Relaxed structures from a DFT study of the bcc W(110) / 7 N atoms per nm² / fcc Cu(111) junction

They can include metastable forms and reference structures, such as a clean host or a free molecule. Learned potentials proposed many of the starting structures, and made any amorphous part.

The stack (Cu90N7W70), relaxed in r2SCAN under constraints:
167
Lattice="8.8611 0 0 -2.2153 11.2348 0 0 0 33" pbc="T T F"
W 2.215 0 6.5
W 6.646 0 6.5
W 0 1.605 6.5
W 4.431 1.605 6.5
W 2.215 3.21 6.5
W 6.646 3.21 6.5
W 0 4.815 6.5
W 4.431 4.815 6.5
W 2.215 6.42 6.5
W 6.646 6.42 6.5
W 0 8.025 6.5
W 4.431 8.025 6.5
W 2.215 9.63 6.5
W 6.646 9.63 6.5
W 0 0 8.741
W 4.431 0 8.741
W 2.215 1.605 8.741
W 6.646 1.605 8.741
W 0 3.21 8.741
W 4.431 3.21 8.741
W 2.215 4.815 8.741
W 6.646 4.815 8.741
W 0 6.42 8.741
W 4.431 6.42 8.741
W 2.215 8.025 8.741
W 6.646 8.025 8.741
W 0 9.63 8.741
W 4.431 9.63 8.741
W 2.217 0.009 10.981
W 6.646 0.006 10.983
W -0.003 1.606 10.993
W 4.429 1.615 10.986
W 2.206 3.21 10.999
W 6.65 3.212 11.002
W -0.004 4.814 10.992
W 4.43 4.808 10.995
W 2.213 6.413 10.985
W 6.647 6.411 10.983
W -0.006 8.024 10.969
W 4.43 8.015 10.972
W 2.218 9.63 10.973
W 6.645 9.628 10.971
W -0.001 0.018 13.217
W 4.43 0.021 13.208
W 2.212 1.613 13.243
W 6.623 1.605 13.239
W 4.411 3.213 13.237
W 2.203 4.815 13.235
W -0.017 6.406 13.23
W 4.431 6.403 13.217
W 2.208 8.012 13.188
W 6.629 8.009 13.209
W -0.008 9.634 13.185
W 4.439 9.61 13.2
W -0.018 3.224 13.292
W 6.62 4.827 13.255
N -0.116 3.237 15.418
W 2.147 3.193 15.445
W 6.59 3.207 15.428
W 2.304 6.431 15.402
W 0.009 8.09 15.434
W 2.216 9.648 15.364
W 6.585 9.556 15.439
W -0.01 11.156 15.424
W 4.387 11.2 15.432
W 4.379 4.764 15.49
W 6.514 6.486 15.521
W 4.307 8.066 15.494
W -0.043 1.292 15.6
W 4.38 1.595 15.561
W -0.067 5.169 15.616
N 0.784 6.674 16.714
N 7.248 8.051 16.664
N 0.704 9.605 16.682
N 4.988 9.606 16.7
N -1.55 11.018 16.737
N 2.811 11.16 16.659
Cu 4.584 3.347 17.715
Cu 2.391 4.594 17.705
Cu 6.72 4.68 17.663
Cu 2.369 2.088 17.84
Cu 4.527 5.995 17.751
Cu 6.8 2.103 17.851
Cu 0.119 3.348 17.87
Cu 2.351 7.105 18.083
Cu 4.533 0.928 18.234
Cu 6.705 7.09 18.243
Cu 0.086 8.328 18.219
Cu 4.464 8.396 18.211
Cu 2.291 9.617 18.173
Cu 6.735 9.597 18.228
Cu 0.095 10.87 18.215
Cu 4.546 10.902 18.221
Cu 0.102 0.92 18.25
Cu 0.063 5.764 18.264
Cu 1.512 3.394 19.946
Cu 5.921 3.36 19.923
Cu 3.731 4.632 19.904
Cu 8.148 2.147 20.118
Cu 3.727 2.172 20.094
Cu -0.755 4.583 20.119
Cu 5.928 5.82 20.083
Cu 3.765 7.094 20.133
Cu 1.576 0.912 20.192
Cu 5.994 0.903 20.194
Cu 1.565 5.847 20.161
Cu -0.674 7.096 20.234
Cu 1.563 8.347 20.187
Cu 5.966 8.357 20.234
Cu -0.668 9.609 20.231
Cu 3.745 9.632 20.227
Cu 1.547 10.877 20.226
Cu 5.983 10.864 20.241
Cu 2.957 3.39 22.131
Cu 5.174 4.6 22.127
Cu 2.997 0.903 22.235
Cu 7.426 0.891 22.239
Cu 5.187 2.143 22.185
Cu 0.762 2.153 22.179
Cu 7.375 3.37 22.173
Cu 0.749 4.611 22.176
Cu 2.999 5.852 22.189
Cu 7.394 5.852 22.216
Cu 0.786 7.103 22.237
Cu 5.204 7.091 22.217
Cu 3 8.349 22.232
Cu 0.789 9.611 22.246
Cu -1.423 10.877 22.249
Cu -1.435 8.361 22.259
Cu 5.209 9.613 22.258
Cu 2.997 10.876 22.251
Cu 0.009 0.884 24.27
Cu 4.439 0.884 24.27
Cu 2.224 2.132 24.27
Cu 6.655 2.132 24.27
Cu 0.009 3.381 24.27
Cu 4.439 3.381 24.27
Cu 2.224 4.629 24.27
Cu 6.655 4.629 24.27
Cu 0.009 5.877 24.27
Cu 4.439 5.877 24.27
Cu 2.224 7.126 24.27
Cu 6.655 7.126 24.27
Cu 0.009 8.374 24.27
Cu 4.439 8.374 24.27
Cu 2.224 9.622 24.27
Cu 6.655 9.622 24.27
Cu 0.009 10.87 24.27
Cu 4.439 10.87 24.27
Cu 1.457 0.884 26.335
Cu 5.888 0.884 26.335
Cu 3.672 2.132 26.335
Cu 8.103 2.132 26.335
Cu 1.457 3.381 26.335
Cu 5.888 3.381 26.335
Cu -0.758 4.629 26.335
Cu 3.672 4.629 26.335
Cu 1.457 5.877 26.335
Cu 5.888 5.877 26.335
Cu -0.758 7.126 26.335
Cu 3.672 7.126 26.335
Cu 1.457 8.374 26.335
Cu 5.888 8.374 26.335
Cu -0.758 9.622 26.335
Cu 3.672 9.622 26.335
Cu 1.457 10.87 26.335
Cu 5.888 10.87 26.335

The stack (Cu89N7W70), relaxed in r2SCAN under constraints:
166
Lattice="8.8611 0 0 -2.2153 11.2348 0 0 0 33" pbc="T T F"
W 2.215 0 6.5
W 6.646 0 6.5
W 0 1.605 6.5
W 4.431 1.605 6.5
W 2.215 3.21 6.5
W 6.646 3.21 6.5
W 0 4.815 6.5
W 4.431 4.815 6.5
W 2.215 6.42 6.5
W 6.646 6.42 6.5
W 0 8.025 6.5
W 4.431 8.025 6.5
W 2.215 9.63 6.5
W 6.646 9.63 6.5
W 0 0 8.741
W 4.431 0 8.741
W 2.215 1.605 8.741
W 6.646 1.605 8.741
W 0 3.21 8.741
W 4.431 3.21 8.741
W 2.215 4.815 8.741
W 6.646 4.815 8.741
W 0 6.42 8.741
W 4.431 6.42 8.741
W 2.215 8.025 8.741
W 6.646 8.025 8.741
W 0 9.63 8.741
W 4.431 9.63 8.741
W 2.221 0.004 11
W 6.636 0 10.998
W 0 1.598 10.993
W 4.426 1.606 10.994
W 2.218 3.201 10.982
W 6.643 3.203 10.985
W 0 4.805 10.971
W 4.426 4.814 10.971
W 2.217 6.417 10.97
W 6.648 6.419 10.973
W 0.002 8.031 10.98
W 4.432 8.032 10.982
W 2.214 9.631 10.991
W 6.645 9.639 10.985
W 8.84 0.005 13.232
W 6.631 1.607 13.236
W -0.002 3.192 13.214
W 4.413 3.201 13.24
W 2.202 4.796 13.212
W 6.634 4.802 13.191
W 0.009 6.402 13.193
W 4.422 6.417 13.196
W 2.215 8.041 13.215
W 6.646 8.047 13.203
W -0.022 9.632 13.233
W 4.426 9.636 13.242
W 4.414 0.013 13.289
W 2.189 1.618 13.252
W 2.161 0.002 15.418
N 4.311 0.026 15.416
W 6.732 3.225 15.408
W 2.155 6.343 15.438
W 6.646 6.441 15.363
W 4.423 7.946 15.418
W -0.041 7.991 15.422
W 4.364 11.217 15.446
W -0.053 1.555 15.484
W 2.086 3.278 15.522
W -0.12 4.853 15.471
W 4.445 4.888 15.495
W 6.6 9.627 15.546
W 4.367 1.961 15.614
W 2.176 9.317 15.598
N 7.245 7.973 16.644
N 5.211 3.459 16.729
N 2.806 4.845 16.675
N 0.542 6.386 16.687
N 5.149 6.397 16.686
N 2.88 7.798 16.734
Cu 0.077 0.124 17.705
Cu 6.744 1.367 17.707
Cu 2.227 1.459 17.659
Cu 0.023 2.773 17.746
Cu 0.084 10.11 17.83
Cu 4.509 10.082 17.83
Cu 4.479 0.119 17.856
Cu 6.668 3.874 18.087
Cu 4.417 2.57 18.24
Cu 2.233 3.87 18.217
Cu -0.063 5.169 18.174
Cu 2.276 6.321 18.188
Cu 6.585 6.346 18.157
Cu 4.452 7.574 18.184
Cu 0.029 7.664 18.195
Cu 2.239 8.907 18.232
Cu 6.666 8.925 18.217
Cu 1.417 0.124 19.904
Cu 5.87 0.145 19.932
Cu 8.086 1.396 19.895
Cu 1.42 2.593 20.043
Cu 3.602 1.355 20.079
Cu 5.906 2.607 20.139
Cu -0.762 3.863 20.101
Cu 5.87 5.101 20.141
Cu 1.428 10.143 20.089
Cu 5.868 10.165 20.076
Cu 3.677 3.87 20.195
Cu 1.456 5.117 20.193
Cu 3.684 6.35 20.191
Cu -0.788 6.386 20.189
Cu 1.475 7.608 20.198
Cu 5.888 7.625 20.194
Cu -0.728 8.896 20.171
Cu 3.718 8.888 20.156
Cu 2.869 0.13 22.138
Cu 7.311 0.151 22.107
Cu 0.668 1.363 22.095
Cu 5.1 1.366 22.15
Cu 2.901 10.141 22.145
Cu 2.881 2.61 22.183
Cu 7.349 2.611 22.162
Cu 0.686 3.853 22.179
Cu 5.131 3.863 22.2
Cu 2.911 5.12 22.222
Cu 7.344 5.11 22.2
Cu 0.691 6.37 22.22
Cu 5.135 6.369 22.21
Cu 2.924 7.634 22.217
Cu 7.345 7.637 22.219
Cu 0.705 8.881 22.205
Cu 5.134 8.896 22.204
Cu -1.534 10.138 22.158
Cu 4.36 0.139 24.238
Cu 8.79 0.139 24.238
Cu 2.144 1.388 24.238
Cu 6.575 1.388 24.238
Cu -0.071 2.636 24.238
Cu 4.36 2.636 24.238
Cu 2.144 3.884 24.238
Cu 6.575 3.884 24.238
Cu -0.071 5.133 24.238
Cu 4.36 5.133 24.238
Cu 2.144 6.381 24.238
Cu 6.575 6.381 24.238
Cu -0.071 7.629 24.238
Cu 4.36 7.629 24.238
Cu 2.144 8.878 24.238
Cu 6.575 8.878 24.238
Cu -0.071 10.126 24.238
Cu 4.36 10.126 24.238
Cu 1.377 0.139 26.303
Cu 5.808 0.139 26.303
Cu 3.593 1.388 26.303
Cu 8.023 1.388 26.303
Cu 1.377 2.636 26.303
Cu 5.808 2.636 26.303
Cu 3.593 3.884 26.303
Cu 8.023 3.884 26.303
Cu 1.377 5.133 26.303
Cu 5.808 5.133 26.303
Cu -0.838 6.381 26.303
Cu 3.593 6.381 26.303
Cu 1.377 7.629 26.303
Cu 5.808 7.629 26.303
Cu -0.838 8.878 26.303
Cu 3.593 8.878 26.303
Cu 1.377 10.126 26.303
Cu 5.808 10.126 26.303

The stack (Cu90N7W69), relaxed in r2SCAN under constraints:
166
Lattice="8.8611 0 0 -2.2153 11.2348 0 0 0 33" pbc="T T F"
W 2.215 0 6.5
W 6.646 0 6.5
W 0 1.605 6.5
W 4.431 1.605 6.5
W 2.215 3.21 6.5
W 6.646 3.21 6.5
W 0 4.815 6.5
W 4.431 4.815 6.5
W 2.215 6.42 6.5
W 6.646 6.42 6.5
W 0 8.025 6.5
W 4.431 8.025 6.5
W 2.215 9.63 6.5
W 6.646 9.63 6.5
W 0 0 8.741
W 4.431 0 8.741
W 2.215 1.605 8.741
W 6.646 1.605 8.741
W 0 3.21 8.741
W 4.431 3.21 8.741
W 2.215 4.815 8.741
W 6.646 4.815 8.741
W 0 6.42 8.741
W 4.431 6.42 8.741
W 2.215 8.025 8.741
W 6.646 8.025 8.741
W 0 9.63 8.741
W 4.431 9.63 8.741
W 2.216 0.001 10.966
W 6.642 0.002 10.995
W 0.003 1.604 10.983
W 4.433 1.612 10.987
W 2.213 3.215 10.998
W 6.649 3.213 10.999
W 0.006 4.809 10.977
W 4.431 4.809 10.982
W 2.216 6.421 10.98
W 6.643 6.414 10.977
W 0.005 8.028 10.967
W 4.429 8.027 10.985
W 2.219 9.636 10.981
W 6.64 9.624 10.969
W -0.001 0.003 13.21
W 4.43 0.001 13.231
W 2.232 1.601 13.21
W 6.65 1.609 13.244
W 4.436 3.208 13.241
W 6.647 4.813 13.238
W -0.008 6.4 13.174
W 4.454 6.405 13.197
W 2.227 8.009 13.237
W 6.66 8.002 13.218
W 4.43 9.617 13.244
W 0.002 9.651 13.174
W 0.009 3.218 13.256
W 2.247 4.865 13.253
W 6.578 0.006 15.434
W 2.18 2.974 15.439
N 0.064 3.257 15.369
W 6.697 3.269 15.434
W 4.344 4.818 15.428
N 2.314 5.031 15.422
N 2.21 7.807 15.364
W 4.209 7.888 15.414
W 0.255 8.1 15.36
W 6.609 9.525 15.403
W -0.009 1.3 15.538
W 4.482 1.669 15.505
W 0.342 5.174 15.514
W 6.622 6.424 15.484
W 0.065 11.204 15.465
W 2.277 9.881 15.566
N -0.397 6.66 16.631
N 5.89 8.022 16.553
N -0.575 9.553 16.573
N 5.942 10.986 16.688
Cu 2.601 1.726 17.727
Cu 6.937 1.86 17.712
Cu 4.78 3.09 17.691
Cu 4.792 0.442 17.773
Cu 0.394 3.067 17.846
Cu 7.006 4.342 17.846
Cu 2.615 4.286 17.873
Cu 4.853 5.559 17.897
Cu 2.691 6.771 17.974
Cu 0.439 10.472 18.04
Cu 0.408 0.619 18.122
Cu 0.433 5.513 18.14
Cu 0.461 8.005 18.109
Cu 2.672 9.22 18.09
Cu 7.039 6.78 18.166
Cu 4.811 8.025 18.163
Cu 7.022 9.299 18.172
Cu 4.737 10.575 18.168
Cu 5.609 1.776 19.879
Cu 3.431 3.019 19.925
Cu 7.83 3.023 19.905
Cu 3.4 0.554 19.98
Cu 1.226 1.81 20.031
Cu 1.216 4.261 20.036
Cu 5.612 4.269 19.967
Cu 3.409 5.507 20.004
Cu 7.81 0.572 20.112
Cu -1.047 5.495 20.117
Cu 1.203 6.773 20.109
Cu 5.61 6.751 20.136
Cu -1.033 8.026 20.148
Cu 3.39 8.008 20.132
Cu 1.174 9.278 20.114
Cu -1.032 10.548 20.125
Cu 3.36 10.544 20.12
Cu 5.596 9.288 20.154
Cu 6.392 3.019 22.044
Cu 1.961 0.548 22.129
Cu 6.366 0.551 22.133
Cu -0.252 1.798 22.105
Cu 4.18 1.786 22.064
Cu 1.979 3.028 22.098
Cu -0.254 4.254 22.105
Cu 4.173 4.263 22.08
Cu 1.957 5.514 22.124
Cu 6.372 5.498 22.147
Cu 4.15 6.752 22.144
Cu 1.928 10.536 22.138
Cu -0.27 6.758 22.156
Cu 1.936 8.024 22.158
Cu 6.366 8.015 22.173
Cu -0.278 9.276 22.164
Cu 4.143 9.276 22.161
Cu 6.371 10.534 22.164
Cu 0.496 0.523 24.187
Cu 4.926 0.523 24.187
Cu 2.711 1.772 24.187
Cu 7.142 1.772 24.187
Cu 0.496 3.02 24.187
Cu 4.926 3.02 24.187
Cu 2.711 4.268 24.187
Cu 7.142 4.268 24.187
Cu 0.496 5.517 24.187
Cu 4.926 5.517 24.187
Cu 2.711 6.765 24.187
Cu 7.142 6.765 24.187
Cu 0.496 8.013 24.187
Cu 4.926 8.013 24.187
Cu -1.719 9.262 24.187
Cu 2.711 9.262 24.187
Cu 0.496 10.51 24.187
Cu 4.926 10.51 24.187
Cu 3.478 0.523 26.253
Cu 7.909 0.523 26.253
Cu 1.263 1.772 26.253
Cu 5.693 1.772 26.253
Cu 3.478 3.02 26.253
Cu 7.909 3.02 26.253
Cu 1.263 4.268 26.253
Cu 5.693 4.268 26.253
Cu -0.952 5.517 26.253
Cu 3.478 5.517 26.253
Cu 1.263 6.765 26.253
Cu 5.693 6.765 26.253
Cu -0.952 8.013 26.253
Cu 3.478 8.013 26.253
Cu 1.263 9.262 26.253
Cu 5.693 9.262 26.253
Cu -0.952 10.51 26.253
Cu 3.478 10.51 26.253

The stack (Cu88N7W70), relaxed in r2SCAN under constraints:
165
Lattice="8.8611 0 0 -2.2153 11.2348 0 0 0 33" pbc="T T F"
W 2.215 0 6.5
W 6.646 0 6.5
W 0 1.605 6.5
W 4.431 1.605 6.5
W 2.215 3.21 6.5
W 6.646 3.21 6.5
W 0 4.815 6.5
W 4.431 4.815 6.5
W 2.215 6.42 6.5
W 6.646 6.42 6.5
W 0 8.025 6.5
W 4.431 8.025 6.5
W 2.215 9.63 6.5
W 6.646 9.63 6.5
W 0 0 8.741
W 4.431 0 8.741
W 2.215 1.605 8.741
W 6.646 1.605 8.741
W 0 3.21 8.741
W 4.431 3.21 8.741
W 2.215 4.815 8.741
W 6.646 4.815 8.741
W 0 6.42 8.741
W 4.431 6.42 8.741
W 2.215 8.025 8.741
W 6.646 8.025 8.741
W 0 9.63 8.741
W 4.431 9.63 8.741
W 2.214 0.008 10.981
W 6.649 0.007 10.984
W 0.005 1.604 10.992
W 4.432 1.612 10.992
W 2.21 3.208 10.999
W 6.656 3.211 10.997
W 0.002 4.816 10.992
W 4.431 4.807 10.984
W 2.214 6.415 10.98
W 6.645 6.414 10.983
W 0 8.028 10.972
W 4.428 8.027 10.973
W 2.215 9.64 10.971
W 6.651 9.63 10.97
W 0.019 0.011 13.233
W 4.433 0.019 13.211
W 2.241 1.594 13.244
W 6.661 1.604 13.234
W 4.451 3.207 13.227
W 2.237 4.816 13.232
W 6.65 4.81 13.239
W 0.001 6.409 13.221
W 4.429 6.4 13.202
W 2.205 8.044 13.199
W 6.656 8.029 13.195
W 0.016 9.645 13.213
W 4.441 9.644 13.189
W 0.016 3.2 13.286
N 0.126 3.188 15.413
W 2.269 3.209 15.416
W 6.708 3.231 15.447
W 2.259 6.454 15.426
W 6.652 6.502 15.407
W 4.431 8.009 15.366
W 4.343 11.217 15.404
W 4.486 1.656 15.48
W 4.476 4.813 15.537
W 0.057 8.101 15.491
W 2.329 9.595 15.475
W 6.633 9.562 15.48
W 0.123 11.178 15.506
W 0.058 1.256 15.601
W 0.036 5.131 15.593
N 3.852 6.468 16.64
N -0.572 9.631 16.633
N -0.656 6.644 16.728
N 1.693 8.06 16.687
N 5.94 8.064 16.677
N 5.877 10.994 16.718
Cu 4.444 0.415 17.729
Cu 2.258 1.736 17.654
Cu 6.601 1.844 17.704
Cu 4.414 3.087 17.698
Cu 0.014 3.09 17.844
Cu 2.189 4.347 17.816
Cu 6.641 4.38 17.822
Cu 6.763 6.943 18.147
Cu 4.45 10.567 18.078
Cu 0.083 0.619 18.217
Cu 4.486 5.529 18.195
Cu 0.043 5.58 18.206
Cu 2.214 6.8 18.175
Cu 4.55 8.091 18.152
Cu 2.303 9.254 18.156
Cu 0.024 10.461 18.203
Cu 5.26 1.804 19.879
Cu 3.073 3.078 19.883
Cu 7.48 3.07 19.916
Cu 3.063 0.593 19.991
Cu 7.45 0.603 20.115
Cu 0.886 1.863 20.05
Cu 0.852 4.318 20.053
Cu 5.274 4.28 20.053
Cu 3.015 5.554 20.137
Cu 7.436 5.576 20.123
Cu -1.354 8.111 20.147
Cu 5.298 9.343 20.112
Cu 3.041 10.568 20.075
Cu 0.813 6.847 20.17
Cu 5.288 6.827 20.156
Cu 3.074 8.054 20.163
Cu 0.837 9.31 20.17
Cu -1.386 10.579 20.178
Cu 6.014 0.597 22.135
Cu 3.831 1.844 22.06
Cu 8.263 1.845 22.122
Cu 1.631 3.085 22.106
Cu 6.051 3.057 22.083
Cu -0.614 4.306 22.115
Cu 3.821 4.307 22.129
Cu 1.624 0.607 22.156
Cu 6.019 5.547 22.175
Cu 1.589 5.563 22.179
Cu -0.63 6.814 22.182
Cu 3.817 6.807 22.186
Cu 1.604 8.073 22.193
Cu 6.024 8.076 22.18
Cu -0.616 9.327 22.191
Cu 3.815 9.333 22.169
Cu 1.606 10.595 22.155
Cu 6.02 10.585 22.177
Cu 0.15 0.575 24.21
Cu 4.581 0.575 24.21
Cu 2.366 1.824 24.21
Cu 6.796 1.824 24.21
Cu 0.15 3.072 24.21
Cu 4.581 3.072 24.21
Cu 2.366 4.32 24.21
Cu 6.796 4.32 24.21
Cu 0.15 5.568 24.21
Cu 4.581 5.568 24.21
Cu 2.366 6.817 24.21
Cu 6.796 6.817 24.21
Cu 0.15 8.065 24.21
Cu 4.581 8.065 24.21
Cu 2.366 9.313 24.21
Cu 6.796 9.313 24.21
Cu 0.15 10.562 24.21
Cu 4.581 10.562 24.21
Cu 3.133 0.575 26.275
Cu 7.563 0.575 26.275
Cu 0.917 1.824 26.275
Cu 5.348 1.824 26.275
Cu 3.133 3.072 26.275
Cu 7.563 3.072 26.275
Cu 0.917 4.32 26.275
Cu 5.348 4.32 26.275
Cu 3.133 5.568 26.275
Cu 7.563 5.568 26.275
Cu 0.917 6.817 26.275
Cu 5.348 6.817 26.275
Cu -1.298 8.065 26.275
Cu 3.133 8.065 26.275
Cu 0.917 9.313 26.275
Cu 5.348 9.313 26.275
Cu -1.298 10.562 26.275
Cu 3.133 10.562 26.275

The stack (Cu90N7W70), relaxed in r2SCAN under constraints:
167
Lattice="8.8611 0 0 -2.2153 11.2348 0 0 0 33" pbc="T T F"
W 2.215 0 6.5
W 6.646 0 6.5
W 0 1.605 6.5
W 4.431 1.605 6.5
W 2.215 3.21 6.5
W 6.646 3.21 6.5
W 0 4.815 6.5
W 4.431 4.815 6.5
W 2.215 6.42 6.5
W 6.646 6.42 6.5
W 0 8.025 6.5
W 4.431 8.025 6.5
W 2.215 9.63 6.5
W 6.646 9.63 6.5
W 0 0 8.741
W 4.431 0 8.741
W 2.215 1.605 8.741
W 6.646 1.605 8.741
W 0 3.21 8.741
W 4.431 3.21 8.741
W 2.215 4.815 8.741
W 6.646 4.815 8.741
W 0 6.42 8.741
W 4.431 6.42 8.741
W 2.215 8.025 8.741
W 6.646 8.025 8.741
W 0 9.63 8.741
W 4.431 9.63 8.741
W 2.214 0.013 10.984
W 6.647 0.008 10.986
W 0.004 1.614 10.99
W 4.429 1.613 10.995
W 2.218 3.209 10.994
W 6.645 3.207 10.993
W 0 4.805 10.99
W 4.432 4.806 10.991
W 2.215 6.409 10.981
W 6.645 6.411 10.981
W 0.002 8.024 10.975
W 4.425 8.023 10.974
W 2.215 9.638 10.977
W 6.646 9.635 10.971
W 0.016 0.032 13.227
W 4.436 0.029 13.22
W 6.668 1.626 13.242
W 0.024 3.206 13.242
W 2.232 4.79 13.249
W 6.66 4.789 13.247
W 0.007 6.39 13.205
W 4.436 6.389 13.213
W 2.216 8.022 13.206
W 6.648 8.012 13.193
W 0.001 9.658 13.198
W 4.441 9.652 13.201
W 2.233 1.621 13.257
W 4.451 3.201 13.251
W 2.257 6.449 15.432
W 6.68 6.446 15.43
W 0.033 8.023 15.418
W 4.476 8.043 15.42
W 2.235 9.598 15.413
W 6.7 9.629 15.419
W 0.057 1.55 15.526
W 4.48 1.626 15.495
W 2.264 3.219 15.5
W 6.713 3.209 15.478
W 0.056 4.844 15.536
W 0.137 11.196 15.521
W 4.393 11.205 15.467
W 4.484 4.863 15.551
N -0.584 6.491 16.637
N 3.842 6.507 16.647
N 6.059 11.143 16.598
N 1.622 8.029 16.663
N 6.059 8.03 16.655
N -0.561 9.61 16.653
N 3.802 9.596 16.666
Cu 2.054 1.807 17.708
Cu 6.402 1.864 17.728
Cu -0.179 3.144 17.657
Cu 4.226 3.14 17.677
Cu 2.002 4.388 17.846
Cu 6.432 4.403 17.811
Cu 4.223 0.579 17.902
Cu -0.166 5.553 18.247
Cu 2.065 6.835 18.236
Cu 6.487 6.85 18.234
Cu -0.143 8.096 18.214
Cu 4.31 8.131 18.207
Cu 2.07 9.341 18.21
Cu 6.521 9.391 18.209
Cu 8.7 0.723 18.252
Cu 4.271 5.561 18.252
Cu -0.118 10.62 18.251
Cu 4.234 10.675 18.252
Cu 5.09 1.859 19.947
Cu 2.897 3.129 19.916
Cu 7.332 3.105 19.871
Cu 2.857 0.665 20.118
Cu 0.698 1.909 20.103
Cu 0.664 4.337 20.113
Cu 5.098 4.312 20.097
Cu 7.25 0.663 20.203
Cu 2.813 5.582 20.204
Cu 7.236 5.573 20.195
Cu 0.607 6.85 20.238
Cu 5.036 6.85 20.239
Cu -1.599 8.112 20.233
Cu 2.841 8.104 20.238
Cu 0.618 9.356 20.242
Cu 5.048 9.377 20.227
Cu -1.603 10.632 20.233
Cu 2.791 10.627 20.203
Cu 3.639 1.888 22.141
Cu 5.866 3.096 22.131
Cu 1.406 0.639 22.227
Cu 5.812 0.636 22.221
Cu 8.068 1.887 22.188
Cu 1.439 3.119 22.177
Cu -0.81 4.337 22.185
Cu 3.629 4.346 22.194
Cu 1.385 5.595 22.248
Cu 5.816 5.586 22.242
Cu 1.377 10.628 22.247
Cu -0.841 6.844 22.256
Cu 3.596 6.846 22.262
Cu 1.384 8.105 22.266
Cu 5.81 8.108 22.262
Cu -0.835 9.364 22.265
Cu 3.595 9.37 22.256
Cu 5.812 10.624 22.258
Cu -0.056 0.612 24.284
Cu 4.374 0.612 24.284
Cu 2.159 1.86 24.284
Cu 6.59 1.86 24.284
Cu -0.056 3.109 24.284
Cu 4.374 3.109 24.284
Cu 2.159 4.357 24.284
Cu 6.59 4.357 24.284
Cu -0.056 5.605 24.284
Cu 4.374 5.605 24.284
Cu 2.159 6.854 24.284
Cu 6.59 6.854 24.284
Cu -0.056 8.102 24.284
Cu 4.374 8.102 24.284
Cu 2.159 9.35 24.284
Cu 6.59 9.35 24.284
Cu -0.056 10.599 24.284
Cu 4.374 10.599 24.284
Cu 2.926 0.612 26.349
Cu 7.357 0.612 26.349
Cu 0.711 1.86 26.349
Cu 5.141 1.86 26.349
Cu 2.926 3.109 26.349
Cu 7.357 3.109 26.349
Cu 0.711 4.357 26.349
Cu 5.141 4.357 26.349
Cu 2.926 5.605 26.349
Cu 7.357 5.605 26.349
Cu 0.711 6.854 26.349
Cu 5.141 6.854 26.349
Cu -1.504 8.102 26.349
Cu 2.926 8.102 26.349
Cu 0.711 9.35 26.349
Cu 5.141 9.35 26.349
Cu -1.504 10.599 26.349
Cu 2.926 10.599 26.349
